Relaxed surfaces of Ag20Ge10S20O (P-1)

Miller indices refer to the conventional cell with roughly a = 7.1 Å, b = 21.7 Å, c = 7.6 Å, alpha = 98.0°, beta = 96.3°, gamma = 76.8°. A slab's termination, or an adsorbate's site, needn't be the most stable one. Unless it was free, the lattice is the bulk crystal's, which may come from another functional.

A (100) slab (40 Ag, 20 Ge, 2 O and 40 S atoms), relaxed in r2SCAN with the first 40 atoms held:
102
Lattice="7.4614 0 0 -2.9066 21.6131 0 0 0 28.5358" pbc="T T F"
Ag 2.819 8.046 12.071
S 2.122 1.368 12.239
S 1.651 5.689 12.18
S 1.16 9.814 12.192
Ag 3.137 3.756 12.269
Ag 1.546 12.314 12.341
S 0.272 14.412 12.269
Ag 1.294 16.824 12.272
S -0.304 18.683 12.295
Ag 0.754 21.074 12.272
S 5.113 7.499 12.936
S 5.478 3.217 12.971
S 3.636 16.23 13.035
S 3.111 20.539 12.996
S 4.004 11.986 13.14
Ag -0.353 8.921 14.065
Ag 4.281 9.742 14.105
Ag -1.634 17.659 14.198
Ag 1.075 0.315 14.251
Ag 5.593 1.143 14.285
Ag 0.802 4.628 14.274
Ag 5.396 5.413 14.338
Ag 2.959 18.444 14.261
Ag -0.52 13.329 14.431
Ag 4.114 14.151 14.471
S -0.243 11.086 15.396
S 0.65 2.533 15.54
S 0.125 6.842 15.501
S -1.351 15.573 15.599
S -1.717 19.855 15.565
S 4.065 4.388 16.241
Ag 2.215 10.758 16.195
S 4.546 0.091 16.297
Ag 3.007 1.998 16.264
Ag 2.468 6.248 16.264
S 3.489 8.659 16.266
S 2.601 13.258 16.344
Ag 0.624 19.316 16.267
S 2.11 17.383 16.356
Ag 0.942 15.026 16.465
Ag -0.823 7.471 7.972
Ag -2.741 20.529 8.046
Ag 1.205 3.328 8.359
Ag -0.61 16.495 8.419
S 0.584 9.519 8.521
Ag 0.145 11.886 8.494
S 0.945 5.667 8.626
S 1.51 1.002 8.663
S -0.611 14.149 8.72
S -0.911 18.826 8.702
S 4.434 7.263 9.247
S 4.887 2.996 9.318
S 2.541 20.338 9.312
Ag 3.098 9.319 9.427
S 2.93 16.036 9.421
Ag 3.925 0.674 9.546
Ag 3.367 4.924 9.537
S 3.349 11.798 9.476
Ag 1.526 18.034 9.577
Ag 1.872 13.763 9.772
Ge -0.323 9.477 10.586
Ge 0.502 1.12 10.706
Ge 0.017 5.36 10.668
O -1.35 10.912 10.729
Ge -1.89 18.512 10.719
Ge -1.463 14.261 10.818
Ge 6.409 3.117 10.917
Ge 5.975 7.335 10.89
Ge 4.505 16.265 10.956
Ge 4.049 20.482 10.979
Ge 4.832 12.1 11.059
Ge -1.071 10.972 17.477
Ge -0.288 2.59 17.557
Ge -0.743 6.807 17.58
Ge 5.248 15.737 17.646
Ge -2.647 19.955 17.619
Ge 5.224 8.811 17.717
Ge 6.166 0.338 17.83
Ge 5.651 4.56 17.817
O 5.111 12.16 17.807
Ge 3.744 17.712 17.868
Ge 4.084 13.595 17.95
Ag 1.889 9.309 18.764
Ag 2.743 0.785 18.989
Ag 2.235 5.038 18.958
Ag 0.395 18.148 18.999
S 0.831 7.036 19.115
S 0.413 11.274 19.059
Ag 0.663 13.753 19.109
S 1.221 2.734 19.224
S -1.126 20.076 19.217
S -0.673 15.809 19.289
S 4.672 4.246 19.834
S 4.372 8.922 19.816
S 5.158 0.457 19.873
S 2.817 17.405 19.91
Ag 3.616 11.186 20.042
S 3.177 13.553 20.015
Ag 4.372 6.577 20.117
Ag 2.557 19.744 20.176
Ag 6.502 2.542 20.49
Ag 4.584 15.6 20.563

A (001) slab (40 Ag, 20 Ge, 2 O and 40 S atoms), relaxed in r2SCAN with the first 46 atoms held:
102
Lattice="7.0631 0 0 2.273 21.2751 0 0 0 29.2064" pbc="T T F"
Ge 3.223 16.061 11.63
Ge 2.328 20.208 11.552
Ge 4.011 11.98 11.838
Ag 2.309 4.71 11.939
Ag 7.294 13.295 12.033
S 3.208 7.071 12.062
Ag 3.264 0.562 12.316
S 4.1 2.872 12.267
S 7.296 19.922 12.302
S 8.207 15.677 12.352
Ag 1.516 9.083 12.485
S 1.96 11.499 12.543
Ag 6.481 17.631 12.622
S 0.521 3.449 13.225
S 6.613 7.648 13.225
S 3.681 20.492 13.317
S 4.569 16.239 13.421
S 5.488 12.188 13.485
Ag 6.106 9.839 14.211
Ag 3.679 8.046 14.328
Ag 0.874 1.245 14.586
Ag 4.409 3.809 14.568
Ag 6.999 5.425 14.554
Ag 4.089 18.297 14.639
Ag 7.624 20.861 14.621
Ag 8.562 16.681 14.652
Ag 4.819 14.06 14.878
Ag 2.392 12.266 14.996
S 3.01 9.918 15.722
S 3.929 5.867 15.785
S 4.817 1.613 15.89
S 1.885 14.458 15.981
S 7.977 18.657 15.981
Ag 2.017 4.475 16.585
S 6.538 10.607 16.663
Ag 6.982 13.023 16.721
Ag 2.961 0.269 16.89
S 1.202 2.184 16.905
S 7.355 6.429 16.854
S 4.398 19.234 16.939
S 5.29 15.034 17.144
Ag 1.204 8.811 17.173
Ag 6.189 17.395 17.267
Ge 4.487 10.126 17.369
Ge 5.275 6.045 17.576
Ge 6.17 1.898 17.655
Ag 5.146 3.036 8.022
Ag 8.213 19.859 8.016
Ag 2.078 15.449 8.141
S 3.669 8.839 8.24
Ag 3.291 11.168 8.17
S 4.636 5.286 8.438
S 5.586 0.809 8.578
S 6.934 9.742 8.641
S 8.863 17.708 8.611
Ag 6.311 12.084 8.753
S 2.498 13.273 8.852
Ag 2.724 3.757 9.268
S 2.019 1.419 9.493
S 5.247 18.394 9.464
S 1.082 5.649 9.557
Ag 5.881 20.758 9.628
Ag 1.762 8.023 9.655
S 6.025 14.242 9.706
Ge 5.116 9.193 9.874
Ag 6.963 16.615 9.987
Ge 6.073 5.233 10.151
Ge 7.064 1.104 10.297
Ag 1.234 10.853 10.3
Ge 3.245 18.177 10.327
Ge 3.946 13.998 10.44
O 4.631 10.63 10.853
Ge 5.337 7.245 11.395
Ge 6.175 3.14 11.497
Ge 2.323 18.966 17.709
Ge 3.161 14.861 17.811
O 3.867 11.476 18.353
Ge 4.552 8.107 18.766
Ge 5.252 3.929 18.879
Ag 7.264 11.252 18.907
Ge 8.497 21.002 18.909
Ge 2.425 16.872 19.055
Ag 1.535 5.49 19.219
Ge 3.382 12.913 19.332
S 2.473 7.864 19.501
Ag 2.617 1.348 19.578
Ag 6.736 14.083 19.551
S 7.416 16.457 19.65
S 3.251 3.712 19.742
S 6.478 20.687 19.713
Ag 5.774 18.348 19.938
S 6 8.832 20.354
Ag 2.187 10.021 20.453
S 0.639 0.022 20.628
S 6.698 4.398 20.596
S 1.564 12.363 20.566
S 3.862 16.82 20.768
Ag 5.207 10.938 21.037
S 4.829 13.267 20.967
Ag 6.419 6.656 21.066
Ag 0.285 2.247 21.19
Ag 3.352 19.07 21.185

A (120) slab (40 Ag, 20 Ge, 2 O and 40 S atoms), relaxed in r2SCAN with the first 33 atoms held:
102
Lattice="7.4614 0 0 -1.3197 23.1959 0 0 0 27.1897" pbc="T T F"
S 5.906 7.689 11.387
O -0.66 11.598 11.651
S 0.236 15.507 11.915
Ag -0.048 18.019 12.021
Ge 0.499 0.985 12.218
S 4.859 3.225 12.209
S 1.954 9.995 12.157
Ag 2.529 14.554 12.289
Ag 4.546 18.614 12.537
Ag 2.341 21.911 12.49
Ge 5.672 12.501 12.644
S 4.698 21.051 12.756
S 0.919 5.641 13.065
Ag 0.441 8.166 13.138
Ag 3.261 4.711 13.328
S 2.122 0.272 13.592
Ge 6.439 2.439 13.593
S 3.697 16.519 13.597
Ag 5.075 8.805 13.656
Ge -0.635 14.413 13.681
Ag 2.34 11.922 13.757
S 4.798 11.184 14.206
S -0.13 18.979 14.422
Ag -0.244 21.428 14.591
Ge 0.015 4.401 14.689
Ag 2.211 18.129 14.669
S 4.283 6.652 14.757
S 1.066 13.655 14.941
Ag 3.137 2.179 15.03
Ge 5.334 15.907 15.01
Ag 4.273 22.076 15.108
S 5.478 1.329 15.277
S 0.55 9.124 15.492
S 4.106 19.298 7.368
S 5.834 14.549 7.466
S 0.59 21.703 7.849
Ge -0.575 16.509 7.894
Ge 0.47 6.841 7.965
Ag 3.566 15.223 7.99
S 5.162 9.78 8.319
Ag 6.234 12.06 8.296
Ag 3.062 21.294 8.398
S 6.559 4.881 8.554
S 1.543 16.399 8.558
Ge 5.745 18.768 8.681
Ag 4.349 5.743 8.83
Ag 1.776 0.543 9.034
S 1.28 11.902 9.036
Ag 6.497 2.483 9.367
S 2.299 6.737 9.485
Ge 6.762 8.67 9.496
Ag 2.647 18.587 9.508
S 5.542 0.039 9.587
Ge -0.332 20.679 9.598
Ag 3.738 11.203 9.673
Ag 1.207 14.184 9.812
Ag 5.778 14.975 10.047
S 5.012 17.485 10.358
S 1.468 2.285 10.628
Ge 0.412 10.579 10.651
Ag 1.675 4.766 10.762
Ag 3.858 1.263 10.908
Ag 3.544 8.519 10.973
S 1.222 19.944 11.029
Ge 5.646 22.209 11.022
Ag 6.168 5.142 11.094
S 4.22 13.267 11.118
Ag 3.134 8.646 15.924
Ge 6.011 5.957 16.034
Ag 0.062 11.504 15.995
Ge 6.373 17.873 16.14
S 1.523 3.606 16.172
S 3.239 20.073 16.17
Ag 1.983 15.596 16.338
S 4.361 14.599 16.569
Ag 4.822 12.048 16.664
S -0.443 22.54 16.816
Ag 2.801 6.01 16.907
Ge -0.225 7.811 17.122
Ag 0.07 1.818 17.262
Ag 2.02 21.913 17.288
Ag 4.687 2.678 17.41
Ge 4.868 19.347 17.539
S 0.452 17.104 17.593
S 5.074 4.987 17.833
S 3.502 10.253 17.804
Ag -0.354 14.786 18.006
O 6.091 8.759 18.05
Ag 4.107 16.328 18.179
Ag 1.573 11.476 18.351
S -0.608 12.406 18.401
S 1.177 6.822 18.534
Ge 6.141 21.282 18.454
Ag 0.037 4.548 18.55
S 4.142 0.66 18.75
Ag 1.591 19.222 18.791
Ge 5.432 10.018 19.145
Ge 6.236 0.188 19.211
S 3.946 18.399 19.322
Ag 1.928 0.165 19.905
S 0.057 1.851 19.869
S 0.178 20.854 19.995

A (01-1) slab (40 Ag, 20 Ge, 2 O and 40 S atoms), relaxed in r2SCAN with the first 39 atoms held:
102
Lattice="7.0631 0 0 3.1113 21.7314 0 0 0 28.9297" pbc="T T F"
Ge 3.166 20.513 12.089
Ag 7.319 17.726 12.222
S 1.13 5.752 12.406
S 3.848 9.419 12.524
S 5.408 16.145 12.502
Ag 3.231 11.874 12.637
S 8.134 19.99 12.698
Ge 6.113 5.147 12.955
Ag 5.657 13.601 13.134
Ag 3.264 0.055 13.361
Ge 6.187 2.724 13.461
Ag 2.042 7.885 13.514
S 7.377 9.748 13.643
Ag 2.337 16.144 13.81
S 4.52 20.182 13.846
S 4.1 2.245 14.098
Ge 5.325 9.056 14.144
S 2.723 13.602 14.307
Ag 4.928 17.668 14.346
Ag 2.309 4.086 14.413
Ag 7.82 12.001 14.517
Ge 5.353 6.676 14.775
S 0.521 2.463 15.195
Ag 8.462 20.087 15.198
S 3.208 6.265 15.329
O 4.668 10.008 15.463
S 6.128 13.75 15.596
S 8.815 17.552 15.73
Ag 3.985 21.659 15.727
Ge 3.983 13.34 16.15
Ag 1.516 8.014 16.409
Ag 7.027 15.929 16.513
Ag 4.409 2.347 16.58
S 6.613 6.413 16.618
Ge 4.011 10.959 16.782
S 5.236 17.77 16.827
Ag 6.999 3.871 17.115
S 7.928 21.564 17.079
Ag 7.294 12.13 17.411
Ge 5.199 9.923 7.344
S 0.892 4.786 7.552
Ag 2.244 6.657 8.03
O 4.975 11.569 8.103
S 6.925 15.59 8.103
S 9.762 19.008 8.371
S 3.477 8.646 8.499
S 6.848 8.877 8.913
Ag 9.154 21.245 8.86
Ag 1.585 3.193 9.132
Ge 5.14 15.058 9.154
Ag 6.309 4.915 9.273
Ag 1.753 10.26 9.27
Ag 7.836 17.667 9.304
Ge 4.583 12.625 9.436
S 6.096 19.501 9.628
S 5.564 1.629 9.856
Ag 7.59 14.045 9.988
S 2.511 12.373 10.185
Ge 4.021 19.048 10.158
Ag 7.723 7.111 10.394
Ag 6.817 21.687 10.437
Ag 4.508 7.875 10.63
Ge 4.04 16.652 10.794
S 1.987 1.736 11.006
S 4.818 5.419 11.128
S 6.093 12.336 11.094
Ag 6.724 9.773 11.206
S 9.039 15.977 11.302
Ge 6.928 1.231 11.57
Ag 2.857 3.987 11.584
S 1.979 10.254 17.283
Ge 3.147 17.345 17.497
Ag 3.557 6.209 17.77
Ag 6.112 19.924 17.844
Ge 3.264 14.889 17.998
S 1.236 0.078 18.206
Ag 6.029 8.138 18.375
S 4.085 3.724 18.51
S 5.466 10.657 18.459
S 8.206 14.321 18.501
Ge 9.327 21.295 18.809
Ag 6.594 16.088 19.37
Ge 9.347 18.872 19.414
S 0.559 3.665 19.508
Ag 2.56 2.004 19.558
S 4.634 14.436 19.737
S 7.229 18.392 19.845
Ag 1.389 5.896 19.955
S 3.518 7.078 20.039
Ag 8.434 12.554 20.119
Ag 4.135 11.874 20.201
Ge 5.517 3.793 20.341
Ge 5.048 1.261 20.424
Ag 4.125 16.537 20.749
Ag 5.499 20.126 20.712
S 6.713 7.508 20.776
Ag 3.199 9.324 20.751
S 3.509 18.756 21.28
Ag 7.613 9.628 21.416
S 3.321 0.548 21.507
Ge 4.973 6.279 21.676
S 2.269 11.267 21.895

A (01-1) slab (40 Ag, 20 Ge, 2 O and 40 S atoms), relaxed in r2SCAN with the first 39 atoms held:
102
Lattice="7.0631 0 0 3.1113 21.7314 0 0 0 28.9297" pbc="T T F"
Ge 3.166 20.513 12.089
Ag 7.319 17.726 12.222
S 1.13 5.752 12.406
S 3.848 9.419 12.524
S 5.408 16.145 12.502
Ag 3.231 11.874 12.637
S 8.134 19.99 12.698
Ge 6.113 5.147 12.955
Ag 5.657 13.601 13.134
Ag 3.264 0.055 13.361
Ge 6.187 2.724 13.461
Ag 2.042 7.885 13.514
S 7.377 9.748 13.643
Ag 2.337 16.144 13.81
S 4.52 20.182 13.846
S 4.1 2.245 14.098
Ge 5.325 9.056 14.144
S 2.723 13.602 14.307
Ag 4.928 17.668 14.346
Ag 2.309 4.086 14.413
Ag 7.82 12.001 14.517
Ge 5.353 6.676 14.775
S 0.521 2.463 15.195
Ag 8.462 20.087 15.198
S 3.208 6.265 15.329
O 4.668 10.008 15.463
S 6.128 13.75 15.596
S 8.815 17.552 15.73
Ag 3.985 21.659 15.727
Ge 3.983 13.34 16.15
Ag 1.516 8.014 16.409
Ag 7.027 15.929 16.513
Ag 4.409 2.347 16.58
S 6.613 6.413 16.618
Ge 4.011 10.959 16.782
S 5.236 17.77 16.827
Ag 6.999 3.871 17.115
S 7.928 21.564 17.079
Ag 7.294 12.13 17.411
Ge 5.227 9.889 7.361
S 0.829 4.757 7.545
Ag 2.213 6.607 8.009
O 4.97 11.542 8.109
S 6.926 15.591 8.098
S 3.479 8.59 8.425
S 9.761 19.015 8.371
S 6.884 8.895 8.932
Ag 9.155 21.254 8.858
Ag 1.556 3.191 9.133
Ge 5.145 15.043 9.148
Ag 6.272 4.927 9.282
Ag 1.838 10.246 9.274
Ag 7.836 17.666 9.303
Ge 4.59 12.607 9.436
S 6.094 19.5 9.631
S 5.557 1.632 9.863
Ag 7.598 14.046 9.979
S 2.521 12.38 10.192
Ge 4.02 19.044 10.157
Ag 7.724 7.107 10.392
Ag 6.812 21.688 10.434
Ag 4.533 7.941 10.585
Ge 4.044 16.643 10.788
S 1.986 1.741 11.007
S 4.805 5.458 11.145
S 6.106 12.342 11.093
Ag 6.782 9.789 11.211
S 9.04 15.98 11.301
Ge 6.928 1.232 11.57
Ag 2.862 3.993 11.57
S 1.98 10.254 17.286
Ge 3.148 17.342 17.497
Ag 3.56 6.217 17.77
Ag 6.122 19.916 17.854
Ge 3.267 14.886 18.001
S 1.24 0.072 18.206
Ag 6.031 8.14 18.364
S 4.088 3.724 18.508
S 5.47 10.657 18.456
S 8.21 14.319 18.506
Ge 9.33 21.291 18.806
Ag 6.598 16.089 19.37
Ge 9.352 18.869 19.418
S 0.564 3.667 19.509
Ag 2.557 2.004 19.56
S 4.641 14.436 19.738
S 7.233 18.393 19.85
Ag 1.343 5.913 19.972
S 3.495 7.07 20.041
Ag 8.448 12.541 20.117
Ag 4.154 11.869 20.205
Ge 5.522 3.783 20.337
Ge 5.049 1.254 20.422
Ag 5.495 20.126 20.716
S 6.696 7.553 20.784
Ag 3.212 9.32 20.761
Ag 4.132 16.534 20.756
S 3.51 18.75 21.286
Ag 7.626 9.657 21.427
S 3.323 0.545 21.506
Ge 4.971 6.298 21.664
S 2.301 11.275 21.903
